Relaxed point defects in Lu2MoO6 (C2/c)

Each is one defect in a periodic cell, named by the atoms that it adds and removes. Nearby atoms may have rearranged, and its site needn't be the most stable one. Unless it was free, the lattice is the bulk crystal's, which may come from another functional.

Mg in place of one Lu atom (Lu15MgMo8O48, charge +1), loosely relaxed in r2SCAN:
72
Lattice="6.4243 5.4325 4.9706 -6.4243 5.4325 -4.9706 -3.3617 0 9.9644" pbc="T T T"
Lu -4.336 4.118 -3.008
O -3.285 5.969 -1.774
O -5.976 5.256 -1.535
O -3.315 3.207 -1.172
Mg -5.082 7.031 -0.63
O -1.482 7.824 -0.638
O -1.007 2.543 -0.437
O -6.458 5.592 -0.098
O -1.31 5.106 0.068
Mo -2.598 3.902 0.347
O -4.031 4.768 0.879
Lu -0.501 1.246 1.239
Lu -0.404 6.91 1.216
O -4.138 7.559 1.204
O -2.248 2.943 1.855
Lu -5.983 4.099 1.89
O -1.87 8.276 2.017
Mo 1.772 3.911 2.158
O 0.484 5.118 2.406
O -2.153 5.72 2.564
O -7.58 5.283 2.739
Mo -3.486 6.887 2.75
O 0.266 2.561 2.886
O 0.658 7.842 3.104
O -4.958 5.996 3.231
O -4.967 3.234 3.732
O 2.517 3.203 3.676
Lu -1.22 3.917 3.73
Lu -1.467 9.547 3.723
O 2.395 5.972 4.279
O -3.155 7.847 4.269
Lu -6.922 6.724 4.41
O -2.705 2.56 4.538
O 5.086 5.228 4.575
Mo 0.935 6.935 4.651
O -0.367 5.752 4.897
O -3.013 5.134 5.046
Mo -4.312 3.946 5.275
O -0.667 8.327 5.398
Lu 3.524 4.131 5.531
O -0.21 3.002 5.643
O -8.475 5.649 5.55
O -5.812 4.838 5.693
Lu -2.206 1.243 6.233
Lu -2.134 6.938 6.228
O 1.6 7.594 6.211
O -5.829 7.637 6.254
O -3.981 3.027 6.793
O 1.58 4.825 6.776
O 4.261 5.588 7.086
O -3.537 8.354 7.056
Mo 0.086 3.918 7.166
O -1.209 5.129 7.394
O -3.874 5.764 7.527
Mo -5.2 6.93 7.804
O -1.535 2.553 7.892
Lu 2.683 6.686 8.057
O -1.012 7.872 8.103
O 0.733 3.221 8.715
Lu -2.952 3.978 8.698
Lu -2.934 9.726 8.697
O 0.727 6.031 9.275
O 3.392 5.234 9.607
Mo -0.744 6.982 9.651
O -2.05 5.793 9.869
O -2.33 8.354 10.373
O -1.847 3.076 10.549
Lu 1.789 4.171 10.586
O -0.085 7.681 11.211
O -0.115 4.891 11.757
O 2.539 5.685 12.058
Lu 0.955 6.692 13.058

Mg in place of one Lu atom (Lu15MgMo8O48, atomic moments summing to 0.9 μB), loosely relaxed in r2SCAN:
72
Lattice="6.4243 5.4325 4.9706 -6.4243 5.4325 -4.9706 -3.3617 0 9.9644" pbc="T T T"
Lu -4.339 4.131 -3.048
O -5.921 5.264 -2.011
O -3.237 5.917 -1.794
O -3.308 3.182 -1.19
Mg -5.283 6.819 -0.675
O -1.517 7.801 -0.612
O -1.012 2.527 -0.409
O -1.303 5.089 0.079
Mo -2.623 3.912 0.332
O -6.658 5.686 0.306
O -4.063 4.839 0.759
Lu -0.422 6.907 1.242
Lu -0.457 1.188 1.26
O -4.162 7.63 1.265
O -2.33 3.005 1.869
Lu -5.993 4.159 1.872
O -1.853 8.314 2.075
Mo 1.772 3.884 2.196
O 0.484 5.104 2.437
O -2.16 5.753 2.556
O -7.578 5.242 2.843
Mo -3.494 6.924 2.779
O 0.184 2.55 2.911
O 0.669 7.83 3.112
O -4.954 5.975 3.203
O 2.458 3.136 3.697
Lu -1.253 3.941 3.733
Lu -1.311 9.682 3.708
O -4.973 3.216 3.75
O 2.394 5.956 4.293
O -3.214 7.827 4.325
Lu -6.892 6.722 4.398
O -2.709 2.547 4.582
O 5.077 5.195 4.565
Mo 0.94 6.934 4.659
O -0.379 5.77 4.915
O -3.007 5.12 5.055
Mo -4.312 3.933 5.29
O -8.457 5.633 5.448
O -0.673 8.347 5.378
O -0.223 3.067 5.633
Lu 3.508 4.124 5.554
O -5.798 4.866 5.664
Lu -2.093 1.164 6.195
Lu -2.127 6.946 6.223
O 1.6 7.633 6.2
O -5.819 7.631 6.263
O -4.054 3.063 6.843
O 1.565 4.87 6.786
O 4.232 5.631 7.058
O -3.535 8.345 7.071
Mo 0.083 3.936 7.166
O -1.218 5.131 7.413
O -3.844 5.767 7.548
Mo -5.186 6.915 7.811
O -1.533 2.538 7.873
Lu 2.671 6.693 8.069
O -1.014 7.832 8.103
O 0.736 3.215 8.71
Lu -2.956 3.947 8.717
Lu -2.94 9.716 8.708
O 0.729 5.993 9.278
O 3.411 5.21 9.566
Mo -0.748 6.944 9.648
O -2.047 5.753 9.899
O -2.342 8.325 10.369
O -1.858 3.034 10.588
Lu 1.824 4.161 10.573
O -0.08 7.641 11.194
O -0.112 4.852 11.787
O 2.574 5.683 12.036
Lu 0.99 6.68 13.055
